Relaxed structures from a DFT study of an adlayer of Cp on Si-terminated ZrSi2(021) (axes c < a < b)

They can include metastable forms and reference structures, such as a clean host or a free molecule. Learned potentials proposed many of the starting structures, and made any amorphous part.

A slab (C35H35Si60Zr30), relaxed in rev-vdW-DF2 with the first 50 atoms held:
160
Lattice="12.395 0 0 -1.3933 12.3164 0 0 0 27.5" pbc="T T F"
Si 7.082 2.377 6
Si 4.324 4.841 6
Si 1.566 7.304 6
Si 11.204 9.767 6
Si 8.446 12.23 6
Si 2.045 2.289 6.352
Si 11.682 4.753 6.352
Si 8.925 7.216 6.352
Si 6.167 9.679 6.352
Si 3.409 12.143 6.352
Zr 0.223 0.25 7.045
Zr 9.861 2.713 7.045
Zr 7.103 5.177 7.045
Zr 4.345 7.64 7.045
Zr 1.588 10.103 7.045
Zr 7.454 0.019 7.301
Zr 4.696 2.482 7.301
Zr 1.939 4.946 7.301
Zr -0.819 7.409 7.301
Zr 8.818 9.872 7.301
Si 2.875 0.443 7.993
Si 0.117 2.906 7.993
Si 9.754 5.369 7.993
Si 6.997 7.833 7.993
Si 4.239 10.296 7.993
Si 10.233 0.355 8.345
Si 7.476 2.818 8.345
Si 4.718 5.282 8.345
Si 1.96 7.745 8.345
Si -0.797 10.208 8.345
Si 5.992 1.158 9.291
Si 3.235 3.621 9.291
Si 0.477 6.085 9.291
Si 10.114 8.548 9.291
Si 7.357 11.011 9.291
Si 0.956 1.07 9.642
Si 10.593 3.533 9.642
Si 7.835 5.997 9.642
Si 5.078 8.46 9.642
Si 2.32 10.923 9.642
Zr 8.771 1.494 10.335
Zr 6.014 3.957 10.335
Zr 3.256 6.421 10.335
Zr 0.499 8.884 10.335
Zr 10.136 11.347 10.335
Zr 3.607 1.263 10.591
Zr 0.849 3.726 10.591
Zr 10.487 6.189 10.591
Zr 7.729 8.653 10.591
Zr 4.971 11.116 10.591
Si 8.678 4.162 11.233
Si 11.442 1.708 11.253
Si 5.928 6.622 11.255
Si 3.166 9.096 11.252
Si 0.403 11.571 11.258
Si 6.371 1.579 11.643
Si 3.626 4.069 11.648
Si 0.847 6.518 11.656
Si 10.49 8.954 11.652
Si 7.716 11.399 11.652
Si 8.994 7.306 12.544
Si 2.149 2.428 12.589
Si 11.775 4.87 12.573
Si 6.24 9.747 12.573
Si 3.508 12.272 12.607
Si 9.451 2.291 13.024
Si 6.692 4.745 13.005
Si 3.971 7.171 13.007
Si 1.23 9.67 13.027
Si 10.831 12.136 13.005
Zr 7.593 0.16 13.607
Zr 4.856 2.67 13.577
Zr 2.098 5.104 13.604
Zr -0.699 7.573 13.683
Zr 8.949 9.995 13.67
Zr 2.516 0.061 13.847
Zr -0.221 2.499 13.822
Zr 9.396 4.942 13.801
Zr 3.887 9.897 13.847
Zr 6.6 7.436 13.888
Si 10.285 0.416 14.378
Si 4.816 5.361 14.436
Si 2.055 7.82 14.409
Si -0.758 10.308 14.421
Si 7.546 2.905 14.453
Si 9.164 7.44 14.892
Si 2.32 2.545 15.018
Si -0.51 4.984 15.003
Si 6.435 10.036 15.041
Si 5.033 0.077 15.059
H 9.045 4.699 15.918
H 3.87 9.02 15.884
C 9.768 10.834 15.95
C 8.349 3.806 16.051
H 2.28 4.774 16.113
C 2.846 8.555 16.082
H -0.039 8.075 16.201
H 9.098 10.025 16.282
C -1.174 10.73 16.325
C 9.33 12.24 16.26
H 9.964 2.286 16.487
H 5.542 7.439 16.503
H 1.667 10.445 16.535
H 5.547 1.958 16.636
C 2.492 3.791 16.6
C -0.677 7.301 16.639
H 9.739 0.002 16.748
H 6.553 5.037 16.681
C 9.058 2.768 16.841
C -0.255 5.922 16.847
H 3.681 6.529 16.754
C 5.299 0.909 16.858
C 7.246 4.242 16.949
C 1.97 9.458 16.874
H -0.858 9.832 16.872
C 11.861 0.517 17
H 4.691 4.173 17.018
H 0.803 5.726 17.034
C 3.066 7.391 17.001
C 6.272 9.551 16.992
C -0.864 12.003 17.014
C 6.221 8.074 17.076
H 5.302 10.056 17.156
H 7.373 0.125 17.318
H 0.408 3.24 17.299
C 10.501 7.491 17.288
H 3.098 1.133 17.366
C 3.725 3.877 17.414
H 9.949 8.424 17.376
H 11.829 1.498 17.472
H 0.094 12.208 17.49
C 6.324 0.15 17.603
C 4.052 0.677 17.616
C 1.449 3.381 17.571
C 11.131 5.339 17.721
C 8.421 2.601 18.035
C 10.147 6.271 17.953
C 7.094 7.649 18.039
C 7.268 9.933 18.011
C 7.297 3.511 18.1
H 11.143 4.324 18.111
C 2.365 7.593 18.149
C 1.692 8.874 18.073
H 7.257 6.613 18.327
H 7.531 10.957 18.27
H 9.253 6.106 18.548
C 7.735 8.803 18.626
C 4.331 11.817 18.646
C 3.433 3.532 18.699
C 2.921 12.148 18.654
H 8.698 1.897 18.82
C 2.022 3.204 18.794
H 6.599 3.58 18.935
H 1.062 9.295 18.858
H 2.306 6.895 18.984
H 4.82 11.142 19.349
H 8.465 8.771 19.436
H 2.196 11.769 19.374
H 4.142 3.472 19.524
H 1.514 2.869 19.698

A slab (C40H40Si60Zr30), relaxed in rev-vdW-DF2 with the first 50 atoms held:
170
Lattice="12.395 0 0 -1.3933 12.3164 0 0 0 27.5" pbc="T T F"
Si 7.082 2.377 6
Si 4.324 4.841 6
Si 1.566 7.304 6
Si 11.204 9.767 6
Si 8.446 12.23 6
Si 2.045 2.289 6.352
Si 11.682 4.753 6.352
Si 8.925 7.216 6.352
Si 6.167 9.679 6.352
Si 3.409 12.143 6.352
Zr 0.223 0.25 7.045
Zr 9.861 2.713 7.045
Zr 7.103 5.177 7.045
Zr 4.345 7.64 7.045
Zr 1.588 10.103 7.045
Zr 7.454 0.019 7.301
Zr 4.696 2.482 7.301
Zr 1.939 4.946 7.301
Zr -0.819 7.409 7.301
Zr 8.818 9.872 7.301
Si 2.875 0.443 7.993
Si 0.117 2.906 7.993
Si 9.754 5.369 7.993
Si 6.997 7.833 7.993
Si 4.239 10.296 7.993
Si 10.233 0.355 8.345
Si 7.476 2.818 8.345
Si 4.718 5.282 8.345
Si 1.96 7.745 8.345
Si -0.797 10.208 8.345
Si 5.992 1.158 9.291
Si 3.235 3.621 9.291
Si 0.477 6.085 9.291
Si 10.114 8.548 9.291
Si 7.357 11.011 9.291
Si 0.956 1.07 9.642
Si 10.593 3.533 9.642
Si 7.835 5.997 9.642
Si 5.078 8.46 9.642
Si 2.32 10.923 9.642
Zr 8.771 1.494 10.335
Zr 6.014 3.957 10.335
Zr 3.256 6.421 10.335
Zr 0.499 8.884 10.335
Zr 10.136 11.347 10.335
Zr 3.607 1.263 10.591
Zr 0.849 3.726 10.591
Zr 10.487 6.189 10.591
Zr 7.729 8.653 10.591
Zr 4.971 11.116 10.591
Si 3.166 9.098 11.243
Si 0.397 11.55 11.234
Si 11.456 1.698 11.255
Si 8.69 4.177 11.262
Si 5.926 6.649 11.264
Si 6.364 1.569 11.62
Si 3.582 4.037 11.646
Si 0.847 6.49 11.649
Si 7.73 11.418 11.643
Si 10.492 8.98 11.651
Si 3.487 12.241 12.536
Si 2.134 2.377 12.586
Si 11.781 4.86 12.625
Si 9 7.327 12.595
Si 6.258 9.787 12.614
Si 1.175 9.673 12.954
Si 10.799 12.1 13.008
Si 9.457 2.26 13.064
Si 6.678 4.743 13.066
Si 3.919 7.223 13.065
Zr 7.567 0.164 13.578
Zr 4.824 2.629 13.56
Zr 2.071 5.079 13.641
Zr -0.683 7.582 13.576
Zr 8.952 10.019 13.605
Zr 2.478 0.011 13.788
Zr 9.397 4.966 13.85
Zr 3.871 9.898 13.832
Zr -0.218 2.467 13.875
Zr 6.641 7.421 13.884
Si 7.484 2.84 14.403
Si 1.933 7.899 14.445
Si -0.718 10.263 14.389
Si 10.288 0.404 14.475
Si 4.715 5.387 14.462
Si 5.055 0.19 14.847
Si 9.234 7.42 15.048
Si 2.348 2.475 15.079
Si -0.49 4.96 15.092
Si 6.396 9.956 15.124
H 0.003 1.233 15.763
H 6.796 5.96 15.854
C 2.588 8.919 16.047
H 3.679 9.224 15.98
C 11.331 0.997 16.093
H 9.002 2.329 16.074
C 5.707 5.936 16.143
C 8.055 2.889 16.262
H 1.668 11.007 16.267
H 5.582 3.682 16.51
H 8.955 4.994 16.471
H 8.795 9.167 16.513
H 10.438 11.135 16.59
H 0.002 6.766 16.673
C 1.755 9.995 16.654
H 6.776 11.82 16.7
H 10.762 3.084 16.826
C 9.357 8.262 16.831
C 8.43 4.154 16.942
C 5.388 4.681 16.891
H 2.14 5.141 16.903
C -0.068 5.683 16.883
H 3.001 6.878 16.927
H 5.528 8.067 16.944
C 10.047 12.084 16.945
C 10.839 2.024 17.047
C 2.83 2.377 17.031
H -0.963 9.193 16.952
C 6.37 10.835 16.991
H 4.119 11.233 16.958
C 5.388 7.004 17.12
C 2.499 7.823 17.052
H 7.009 1.089 17.207
H 5.035 1.827 17.188
C 7.383 2.101 17.333
H 2.972 3.441 17.257
C 4.009 1.574 17.43
C 1.188 5.114 17.428
C 10.627 8.68 17.473
C 4.972 10.818 17.488
H 0.681 2.095 17.738
C 1.704 1.732 17.753
H 7.602 7.178 17.822
C 11.325 5.4 17.937
H 10.294 5.723 17.898
C 8.603 7.585 17.923
C 1.272 9.562 17.855
C 4.897 5.003 18.122
C 1.703 8.207 18.088
H 8.213 10.136 18.13
C 7.134 10.209 18.095
C 11.001 0.057 18.201
C 3.61 0.577 18.274
C 10.637 1.452 18.268
C 8.076 4.083 18.253
C 4.941 6.436 18.277
C 2.173 0.663 18.455
C 7.437 2.804 18.495
H 0.651 10.152 18.527
C 0.943 4.574 18.652
C 4.928 10.185 18.696
C 10.59 8.335 18.79
H 2.872 12.17 18.757
H 4.577 4.287 18.88
H 1.416 7.578 18.931
C -0.462 4.756 18.971
H 8.237 4.857 19.002
H 9.564 11.672 19.033
H 1.569 0.003 19.076
C 9.338 7.656 19.067
C 6.274 9.815 19.077
H 10.299 1.976 19.161
H 4.631 6.984 19.167
H 1.667 4.066 19.289
H 4.026 9.981 19.273
H 7.065 2.463 19.462
H 11.377 8.512 19.523
H 11.453 4.432 19.895
H 9.04 7.268 20.042
H 6.555 9.304 19.998

A slab (C40H40Si60Zr30), relaxed in rev-vdW-DF2 with the first 50 atoms held:
170
Lattice="12.395 0 0 -1.3933 12.3164 0 0 0 27.5" pbc="T T F"
Si 7.082 2.377 6
Si 4.324 4.841 6
Si 1.566 7.304 6
Si 11.204 9.767 6
Si 8.446 12.23 6
Si 2.045 2.289 6.352
Si 11.682 4.753 6.352
Si 8.925 7.216 6.352
Si 6.167 9.679 6.352
Si 3.409 12.143 6.352
Zr 0.223 0.25 7.045
Zr 9.861 2.713 7.045
Zr 7.103 5.177 7.045
Zr 4.345 7.64 7.045
Zr 1.588 10.103 7.045
Zr 7.454 0.019 7.301
Zr 4.696 2.482 7.301
Zr 1.939 4.946 7.301
Zr -0.819 7.409 7.301
Zr 8.818 9.872 7.301
Si 2.875 0.443 7.993
Si 0.117 2.906 7.993
Si 9.754 5.369 7.993
Si 6.997 7.833 7.993
Si 4.239 10.296 7.993
Si 10.233 0.355 8.345
Si 7.476 2.818 8.345
Si 4.718 5.282 8.345
Si 1.96 7.745 8.345
Si -0.797 10.208 8.345
Si 5.992 1.158 9.291
Si 3.235 3.621 9.291
Si 0.477 6.085 9.291
Si 10.114 8.548 9.291
Si 7.357 11.011 9.291
Si 0.956 1.07 9.642
Si 10.593 3.533 9.642
Si 7.835 5.997 9.642
Si 5.078 8.46 9.642
Si 2.32 10.923 9.642
Zr 8.771 1.494 10.335
Zr 6.014 3.957 10.335
Zr 3.256 6.421 10.335
Zr 0.499 8.884 10.335
Zr 10.136 11.347 10.335
Zr 3.607 1.263 10.591
Zr 0.849 3.726 10.591
Zr 10.487 6.189 10.591
Zr 7.729 8.653 10.591
Zr 4.971 11.116 10.591
Si 3.17 9.089 11.238
Si 0.399 11.55 11.228
Si 11.453 1.701 11.251
Si 8.691 4.181 11.275
Si 5.925 6.646 11.294
Si 6.369 1.569 11.614
Si 3.583 4.033 11.644
Si 0.849 6.492 11.645
Si 10.489 8.98 11.647
Si 7.734 11.42 11.641
Si 3.491 12.235 12.528
Si 2.119 2.367 12.56
Si 11.77 4.871 12.627
Si 9.002 7.336 12.614
Si 6.266 9.79 12.611
Si 1.19 9.674 12.94
Si 10.803 12.115 12.998
Si 9.457 2.272 13.072
Si 6.662 4.752 13.113
Si 3.938 7.169 13.139
Zr 4.815 2.594 13.542
Zr 7.572 0.169 13.571
Zr 2.058 5.072 13.626
Zr -0.668 7.595 13.57
Zr 8.966 10.036 13.607
Zr 2.484 0.014 13.779
Zr 3.88 9.89 13.809
Zr -0.226 2.485 13.867
Zr 9.394 4.987 13.882
Zr 6.647 7.463 13.94
Si 7.478 2.828 14.399
Si 1.953 7.911 14.441
Si -0.7 10.281 14.359
Si 10.312 0.416 14.49
Si 4.699 5.235 14.529
Si 5.06 0.167 14.843
Si 2.31 2.492 15.022
Si -0.474 4.989 15.096
Si 9.287 7.484 15.075
Si 6.392 9.988 15.115
H 0.025 1.358 15.752
H 3.783 9.274 15.887
H 7.036 6.992 16.034
C 2.694 8.94 15.994
C 11.375 1.031 16.095
H 8.931 2.229 16.118
H 6.261 4.562 16.202
C 8.048 2.887 16.271
H 9.164 4.905 16.346
H 1.671 10.966 16.319
C 5.497 5.34 16.363
C 6.061 6.701 16.487
H 9.032 9.34 16.5
H 10.701 11.22 16.535
H 6.658 11.939 16.547
H 0.008 6.856 16.645
C 1.879 9.968 16.695
C 8.493 4.185 16.834
H 3.284 6.906 16.767
C 9.547 8.415 16.843
H -0.706 9.207 16.807
H 10.666 3.049 16.888
C -0.072 5.782 16.882
C 6.353 10.941 16.922
C 10.23 12.12 16.918
C 2.731 2.434 16.957
H 4.999 2.357 16.958
H 2.133 5.292 17.008
C 2.758 7.825 16.976
H 4.083 11.194 17.009
C 10.833 1.995 17.086
H 2.59 3.497 17.175
H 6.824 1.281 17.331
C 4.068 1.925 17.31
C 7.259 2.277 17.371
C 10.884 8.765 17.389
C 1.153 5.196 17.465
C 4.997 10.921 17.527
C 4.752 5.145 17.62
C 1.799 1.592 17.742
C 5.623 7.26 17.664
H 0.73 1.766 17.8
H 10.255 5.828 17.812
H 4.258 4.226 17.913
C 11.275 5.475 17.877
C 1.549 9.499 17.932
H 7.809 7.494 18.01
C 8.827 7.853 18.02
H 5.852 8.258 18.029
C 7.233 10.511 18.036
H 8.309 10.457 17.976
C 8.027 4.308 18.109
C 2.059 8.161 18.097
C 11.208 0.031 18.194
C 3.933 0.894 18.198
C 10.715 1.385 18.3
C 7.27 3.118 18.442
C 4.853 6.277 18.377
C 2.521 0.684 18.457
C 0.843 4.582 18.642
H 4.747 0.335 18.656
C 10.914 8.476 18.719
H 0.974 10.051 18.673
H 8.198 5.152 18.777
C 5.085 10.512 18.824
C 11.822 4.762 18.9
H 1.887 7.514 18.957
H 9.876 11.632 19.014
C 9.639 7.91 19.11
C 6.478 10.266 19.143
H 0.714 12.267 19.148
H 10.353 1.857 19.212
H 1.533 4.035 19.285
H 6.797 2.93 19.406
H 4.402 6.433 19.358
H -0.636 8.617 19.39
H 4.244 10.375 19.505
H 11.293 4.39 19.777
H 9.381 7.577 20.116
H 6.856 9.927 20.108

A slab (C40H40Si60Zr30), relaxed in rev-vdW-DF2 with the first 50 atoms held:
170
Lattice="12.395 0 0 -1.3933 12.3164 0 0 0 27.5" pbc="T T F"
Si 7.082 2.377 6
Si 4.324 4.841 6
Si 1.566 7.304 6
Si 11.204 9.767 6
Si 8.446 12.23 6
Si 2.045 2.289 6.352
Si 11.682 4.753 6.352
Si 8.925 7.216 6.352
Si 6.167 9.679 6.352
Si 3.409 12.143 6.352
Zr 0.223 0.25 7.045
Zr 9.861 2.713 7.045
Zr 7.103 5.177 7.045
Zr 4.345 7.64 7.045
Zr 1.588 10.103 7.045
Zr 7.454 0.019 7.301
Zr 4.696 2.482 7.301
Zr 1.939 4.946 7.301
Zr -0.819 7.409 7.301
Zr 8.818 9.872 7.301
Si 2.875 0.443 7.993
Si 0.117 2.906 7.993
Si 9.754 5.369 7.993
Si 6.997 7.833 7.993
Si 4.239 10.296 7.993
Si 10.233 0.355 8.345
Si 7.476 2.818 8.345
Si 4.718 5.282 8.345
Si 1.96 7.745 8.345
Si -0.797 10.208 8.345
Si 5.992 1.158 9.291
Si 3.235 3.621 9.291
Si 0.477 6.085 9.291
Si 10.114 8.548 9.291
Si 7.357 11.011 9.291
Si 0.956 1.07 9.642
Si 10.593 3.533 9.642
Si 7.835 5.997 9.642
Si 5.078 8.46 9.642
Si 2.32 10.923 9.642
Zr 8.771 1.494 10.335
Zr 6.014 3.957 10.335
Zr 3.256 6.421 10.335
Zr 0.499 8.884 10.335
Zr 10.136 11.347 10.335
Zr 3.607 1.263 10.591
Zr 0.849 3.726 10.591
Zr 10.487 6.189 10.591
Zr 7.729 8.653 10.591
Zr 4.971 11.116 10.591
Si 0.414 11.555 11.236
Si 11.451 1.718 11.269
Si 8.697 4.187 11.283
Si 5.922 6.648 11.277
Si 3.157 9.109 11.258
Si 6.36 1.554 11.618
Si 3.602 4.033 11.615
Si 0.828 6.479 11.643
Si 10.459 8.936 11.638
Si 7.696 11.395 11.624
Si 2.129 2.368 12.548
Si 11.766 4.846 12.609
Si 8.991 7.301 12.611
Si 6.218 9.777 12.62
Si 3.495 12.238 12.558
Si 1.183 9.65 12.91
Si 9.543 2.273 13.043
Si 4.016 7.181 13.034
Si 10.812 12.181 13.047
Si 6.731 4.748 13.075
Zr 4.849 2.636 13.542
Zr 7.57 0.147 13.572
Zr 2.095 5.049 13.594
Zr -0.709 7.55 13.644
Zr 8.902 10.016 13.572
Zr 2.547 0.007 13.802
Zr -0.201 2.557 13.948
Zr 6.635 7.47 13.894
Zr 3.772 9.941 13.877
Zr 9.437 5.025 13.956
Si -0.789 10.246 14.239
Si 7.583 2.801 14.301
Si 1.932 7.674 14.332
Si 10.261 0.342 14.405
Si 4.774 5.307 14.507
Si 2.431 2.549 14.857
Si 5.11 0.245 15.017
Si -0.357 5.16 15.133
Si 6.293 10.073 15.141
Si 9.129 7.737 15.16
C 0.469 8.403 15.832
H 6.589 6.284 15.946
C 0.193 9.889 15.896
H 4.539 8.05 16.038
C 1.526 10.502 16.068
C 7.891 3.307 16.151
H 6.854 3.693 16.169
H 8.643 5.453 16.155
C 5.513 6.021 16.226
C 1.927 8.2 16.186
C 10.775 0.714 16.27
H 10.837 2.972 16.329
H -0.235 7.715 16.317
C 2.49 9.555 16.309
H 1.656 11.571 16.268
C 11.403 2.046 16.407
H 5.193 2.851 16.522
C 8.761 4.436 16.561
H 3.507 9.783 16.635
C 4.809 7.242 16.71
H -0.462 10.195 16.723
H 9.789 0.623 16.754
H 2.231 4.343 16.781
C 10.396 12.105 16.789
C 0.279 1.879 16.931
H 2.209 7.413 16.89
H 10.263 11.032 16.867
C 5.053 0.641 17.023
H 10.068 6.707 16.995
H 8.646 10.464 17.011
C 0.115 5.145 17.137
H 6.098 0.339 17.196
C 0.511 0.478 17.156
H 7.62 1.319 17.222
C 4.771 2.083 17.162
C 8.056 2.312 17.225
H 0.959 2.663 17.248
C 9.455 7.605 17.173
H 6.629 8.831 17.187
C 6.5 9.924 17.158
H -0.448 4.208 17.311
C 1.564 4.937 17.406
C 5.651 5.214 17.492
C 7.711 10.663 17.508
H 1.426 0.07 17.579
H 6.162 4.27 17.622
H 11.213 8.956 17.729
C 9.281 4.15 17.803
H 7.516 6.575 17.818
C 4.604 7.172 18.049
C 8.288 7.303 18.039
C 10.222 8.597 17.972
C 4.192 0.027 18.071
C 3.839 2.288 18.14
C 5.495 10.418 18.114
C 8.865 2.833 18.195
C -0.295 6.061 18.239
H 4.489 10.032 18.228
H 2.806 11.294 18.346
H 3.428 3.248 18.445
H 9.864 4.818 18.43
C 1.915 5.603 18.544
C 5.137 5.918 18.531
H 11.093 6.386 18.462
C 7.451 11.535 18.528
C 3.504 1.008 18.724
H 4.113 7.919 18.669
C 6.067 11.372 18.913
H 2.897 5.595 19.003
H 8.165 12.214 18.995
H 9.162 2.336 19.118
C 0.766 6.304 19.058
C 9.57 8.84 19.142
C 8.362 8.043 19.181
H 2.831 0.862 19.57
H 5.147 5.59 19.57
H 5.565 11.918 19.712
H 9.903 9.516 19.93
H 0.738 6.897 19.972
H 7.63 8.042 19.989

A slab (C40H40Si60Zr30), relaxed in rev-vdW-DF2 with the first 50 atoms held:
170
Lattice="12.395 0 0 -1.3933 12.3164 0 0 0 27.5" pbc="T T F"
Si 7.082 2.377 6
Si 4.324 4.841 6
Si 1.566 7.304 6
Si 11.204 9.767 6
Si 8.446 12.23 6
Si 2.045 2.289 6.352
Si 11.682 4.753 6.352
Si 8.925 7.216 6.352
Si 6.167 9.679 6.352
Si 3.409 12.143 6.352
Zr 0.223 0.25 7.045
Zr 9.861 2.713 7.045
Zr 7.103 5.177 7.045
Zr 4.345 7.64 7.045
Zr 1.588 10.103 7.045
Zr 7.454 0.019 7.301
Zr 4.696 2.482 7.301
Zr 1.939 4.946 7.301
Zr -0.819 7.409 7.301
Zr 8.818 9.872 7.301
Si 2.875 0.443 7.993
Si 0.117 2.906 7.993
Si 9.754 5.369 7.993
Si 6.997 7.833 7.993
Si 4.239 10.296 7.993
Si 10.233 0.355 8.345
Si 7.476 2.818 8.345
Si 4.718 5.282 8.345
Si 1.96 7.745 8.345
Si -0.797 10.208 8.345
Si 5.992 1.158 9.291
Si 3.235 3.621 9.291
Si 0.477 6.085 9.291
Si 10.114 8.548 9.291
Si 7.357 11.011 9.291
Si 0.956 1.07 9.642
Si 10.593 3.533 9.642
Si 7.835 5.997 9.642
Si 5.078 8.46 9.642
Si 2.32 10.923 9.642
Zr 8.771 1.494 10.335
Zr 6.014 3.957 10.335
Zr 3.256 6.421 10.335
Zr 0.499 8.884 10.335
Zr 10.136 11.347 10.335
Zr 3.607 1.263 10.591
Zr 0.849 3.726 10.591
Zr 10.487 6.189 10.591
Zr 7.729 8.653 10.591
Zr 4.971 11.116 10.591
Si 3.162 9.107 11.239
Si 0.414 11.565 11.234
Si 11.452 1.719 11.254
Si 8.695 4.192 11.283
Si 5.929 6.651 11.287
Si 6.344 1.563 11.618
Si 3.6 4.036 11.617
Si 0.834 6.484 11.641
Si 10.457 8.924 11.649
Si 7.693 11.395 11.624
Si 2.13 2.372 12.554
Si 11.783 4.844 12.616
Si 9.004 7.293 12.631
Si 6.223 9.776 12.625
Si 3.491 12.23 12.57
Si 1.178 9.675 12.865
Si 9.529 2.28 13.005
Si 4.055 7.191 13.016
Si 10.804 12.18 13.029
Si 6.742 4.758 13.079
Zr 7.545 0.152 13.56
Zr 4.832 2.652 13.555
Zr 2.117 5.09 13.588
Zr 8.864 10.003 13.588
Zr -0.669 7.526 13.667
Zr -0.229 2.522 13.907
Zr 6.669 7.478 13.934
Zr 3.813 9.893 13.86
Zr 1.176 12.29 13.861
Zr 9.448 5.014 13.973
Si -0.859 10.226 14.141
Si 10.231 0.355 14.33
Si 7.59 2.797 14.282
Si 1.943 7.813 14.269
Si 4.784 5.344 14.515
Si 2.375 2.562 14.874
Si 5.129 0.286 15.024
Si -0.341 5.072 15.123
Si 9.241 7.708 15.215
Si 6.329 10.118 15.203
C 0.58 8.518 15.773
C 2.08 8.83 15.943
C -0.139 9.858 15.883
H 6.607 6.317 15.984
C 7.864 3.273 16.128
H 6.81 3.623 16.128
H 4.634 8.114 16.144
C 2.163 10.289 16.099
C 0.907 10.872 16.094
C 10.637 0.733 16.197
H 8.502 5.46 16.163
C 5.533 6.045 16.244
H 5.165 2.952 16.328
H 10.952 2.965 16.447
H 0.243 7.714 16.438
H 0.703 11.898 16.424
H 3.043 10.751 16.534
H 9.592 0.786 16.559
C 11.369 1.966 16.572
C 8.613 4.46 16.61
H -0.961 9.86 16.608
H 0.963 3.884 16.723
H 2.423 6.075 16.683
H 2.631 8.25 16.691
C 4.818 7.245 16.767
H 9.741 10.909 16.756
C 9.994 11.964 16.846
C 4.93 0.803 17.026
C 4.655 2.248 16.98
C 0.534 4.858 17
H 7.617 1.276 17.198
C 7.983 2.297 17.229
H 10.1 6.494 17.152
C 6.354 10.161 17.238
H 5.947 0.511 17.321
C 1.561 5.868 17.316
C 9.582 7.46 17.272
H 6.81 9.151 17.31
C 0.011 1.608 17.405
C 5.617 5.172 17.468
C 0.023 0.181 17.568
H 6.129 4.225 17.568
H 4.186 9.591 17.664
C 3.599 2.56 17.793
H 7.451 6.788 17.776
H 0.687 2.29 17.915
H 3.17 3.553 17.931
C 8.973 4.237 17.916
H -0.917 8.533 17.943
C 5.047 10.184 17.942
H 8.229 11.279 17.886
C 3.936 0.307 18.011
C 8.3 7.421 18.015
C 7.175 11.101 18.037
C 4.527 7.078 18.084
C 10.407 8.404 18.064
C -0.338 4.844 18.188
H -0.66 11.942 18.18
C 8.624 2.891 18.28
H 11.259 4.13 18.346
H 2.499 11.608 18.391
C 3.177 1.348 18.46
C 5.007 5.788 18.51
C 1.26 6.446 18.518
H 9.374 4.984 18.596
H 4.035 7.796 18.736
H 1.815 7.244 19.011
C 5.12 11.008 19.027
C 0.077 5.809 19.061
C 8.352 8.297 19.061
C 9.666 8.902 19.098
C 6.446 11.584 19.083
H 2.41 1.29 19.231
H 8.832 2.427 19.244
H 4.917 5.379 19.516
H 4.324 11.208 19.742
H 7.538 8.514 19.753
H 10.014 9.602 19.857
H 6.806 12.261 19.858
H -0.383 6.054 20.018
